Relaxed structures from a DFT study of NH2 adsorbed on amorphous SiO2 with 4.1 F per nm²

They can include metastable forms and reference structures, such as a clean host or a free molecule. Learned potentials proposed many of the starting structures, and made any amorphous part.

A slab (F6H8NO54Si29, net moment 1 μB), relaxed in r2SCAN+rVV10 with the first 34 atoms held:
98
Lattice="12.0481 0 0 -0.1842 12.0409 0 0 0 27" pbc="T T F"
H 6.495 8.504 5
H 1.397 2.37 5.221
H 5.891 4.253 5.189
H 11.44 11.547 5.236
O 0.269 11.591 5.618
O 0.771 2.226 5.933
O 8.161 3.645 6.092
H 10.633 4.226 6.212
Si 6.606 3.958 6.436
Si 6.571 8.685 6.449
Si 0.771 0.764 6.654
O 7.192 10.182 6.744
H 2.94 4.14 6.884
Si 9.444 3.98 7.027
O 5.941 2.668 7.147
O 7.549 7.546 7.092
O 5.076 8.57 7.086
O 2.237 0.405 7.21
O 6.488 5.182 7.481
O 9.145 0.083 7.704
O 11.695 0.874 7.784
O 9.067 5.368 7.81
O 3.884 10.753 7.875
O 9.703 2.679 7.951
Si 7.654 6.183 7.968
Si 7.948 10.878 8
Si 3.326 0.06 8.346
Si 10.2 1.178 8.301
Si 4.285 9.267 8.312
O 8.806 9.659 8.647
O 2.967 8.441 8.835
O 6.863 11.426 9.101
O 5.329 9.28 9.562
O 2.308 11.819 9.685
Si 3.011 4.293 8.329
O 3 5.889 8.465
O 4.471 1.165 8.66
Si 5.362 2.517 8.664
O 4.384 3.751 8.986
O 1.808 3.575 9.145
O 7.3 6.456 9.517
Si 2.838 7.021 9.573
O 6.532 2.626 9.794
O 10.35 1.1 9.902
Si 9.179 9.472 10.223
O 1.396 6.79 10.283
O 10.662 9.996 10.512
O 11.738 3.283 10.551
O 4.122 7.032 10.58
O 9.048 3.185 10.747
Si 1.306 3.308 10.666
O 8.991 7.961 10.746
Si 7.107 11.504 10.706
Si 10.458 2.374 10.912
Si 4.963 8.394 10.91
Si 7.615 2.457 10.989
Si 7.66 7.056 10.964
Si 1.997 0.28 11.135
O 7.956 0.877 11.055
O 8.147 10.351 11.102
O 1.95 1.911 11.216
O 0.322 11.783 11.356
O 6.398 7.954 11.515
O 1.727 4.572 11.623
Si 1.184 6.108 11.748
O 5.85 11.362 11.727
Si 11.414 10.581 11.817
O 4.006 9.256 11.881
O 7.959 5.92 12.048
O 2.748 11.608 12.257
O 10.727 1.822 12.395
O 11.73 6.091 12.373
O 0.22 9.329 12.377
O 7.114 2.815 12.49
O 1.956 7.178 12.713
O 10.362 11.239 12.881
Si 3.354 10.275 12.96
Si 1.15 8.448 13.377
Si 5.883 11.412 13.364
Si 10.274 0.703 13.453
F 9.204 4.426 13.525
Si 8.441 5.864 13.619
O 8.744 1.025 13.835
Si 7.398 1.926 13.827
H 7.915 8.581 13.838
O 6.188 0.855 13.932
Si 11.339 6.432 13.933
N 7.512 7.648 13.914
O 2.283 9.483 13.885
F 7.108 10.538 13.862
O 4.547 10.743 13.938
O 9.773 6.734 14.051
H 6.554 7.713 14.253
O 0.131 7.749 14.426
F 11.15 0.85 14.747
F 7.376 5.404 14.709
F 11.78 5.226 14.839
F 7.346 2.811 15.107

A slab (F6H8NO54Si29, net moment 1 μB), relaxed in r2SCAN+rVV10 with the first 34 atoms held:
98
Lattice="12.0481 0 0 -0.1842 12.0409 0 0 0 27" pbc="T T F"
H 6.495 8.504 5
H 1.397 2.37 5.221
H 5.891 4.253 5.189
H 11.44 11.547 5.236
O 0.269 11.591 5.618
O 0.771 2.226 5.933
O 8.161 3.645 6.092
H 10.633 4.226 6.212
Si 6.606 3.958 6.436
Si 6.571 8.685 6.449
Si 0.771 0.764 6.654
O 7.192 10.182 6.744
H 2.94 4.14 6.884
Si 9.444 3.98 7.027
O 5.941 2.668 7.147
O 7.549 7.546 7.092
O 5.076 8.57 7.086
O 2.237 0.405 7.21
O 6.488 5.182 7.481
O 9.145 0.083 7.704
O 11.695 0.874 7.784
O 9.067 5.368 7.81
O 3.884 10.753 7.875
O 9.703 2.679 7.951
Si 7.654 6.183 7.968
Si 7.948 10.878 8
Si 3.326 0.06 8.346
Si 10.2 1.178 8.301
Si 4.285 9.267 8.312
O 8.806 9.659 8.647
O 2.967 8.441 8.835
O 6.863 11.426 9.101
O 5.329 9.28 9.562
O 2.308 11.819 9.685
Si 3.013 4.302 8.33
O 3.021 5.895 8.478
O 4.471 1.163 8.659
Si 5.358 2.514 8.66
O 4.378 3.743 8.989
O 1.797 3.603 9.145
O 7.309 6.456 9.519
Si 2.852 7.029 9.585
O 6.534 2.623 9.783
O 10.344 1.102 9.903
Si 9.186 9.479 10.22
O 1.4 6.798 10.281
O 11.729 3.288 10.548
O 10.665 10.023 10.487
O 4.121 7.045 10.608
Si 1.298 3.32 10.662
O 9.011 7.964 10.737
Si 7.106 11.493 10.708
O 9.04 3.187 10.761
Si 10.454 2.373 10.91
Si 4.958 8.415 10.937
Si 7.608 2.443 10.977
Si 7.655 7.098 10.951
Si 1.997 0.295 11.132
O 7.956 0.87 11.055
O 8.158 10.355 11.099
O 1.956 1.93 11.204
O 0.308 11.825 11.333
O 6.413 7.988 11.503
O 1.699 4.581 11.635
Si 1.163 6.12 11.738
O 5.856 11.352 11.732
O 3.942 9.332 11.793
Si 11.412 10.614 11.789
O 7.962 5.94 12.033
O 11.691 6.111 12.335
O 0.234 9.361 12.322
O 2.718 11.639 12.281
O 10.72 1.839 12.401
O 7.088 2.805 12.475
O 1.908 7.176 12.736
Si 3.341 10.287 12.948
O 10.364 11.258 12.866
Si 1.127 8.485 13.351
Si 5.893 11.367 13.373
Si 10.267 0.711 13.453
Si 8.525 5.683 13.505
F 9.165 4.244 13.574
O 8.741 1.053 13.846
Si 7.371 1.91 13.812
O 6.189 0.823 13.938
Si 11.286 6.502 13.875
O 9.689 6.718 13.928
O 2.261 9.499 13.877
F 7.11 10.501 13.866
O 4.533 10.739 13.929
H 4.322 6.483 14.049
N 4.799 7.388 13.974
O 0.044 7.822 14.375
F 7.358 5.773 14.545
F 11.142 0.858 14.749
F 11.68 5.307 14.818
H 5.343 7.444 14.842
F 7.29 2.865 15.05
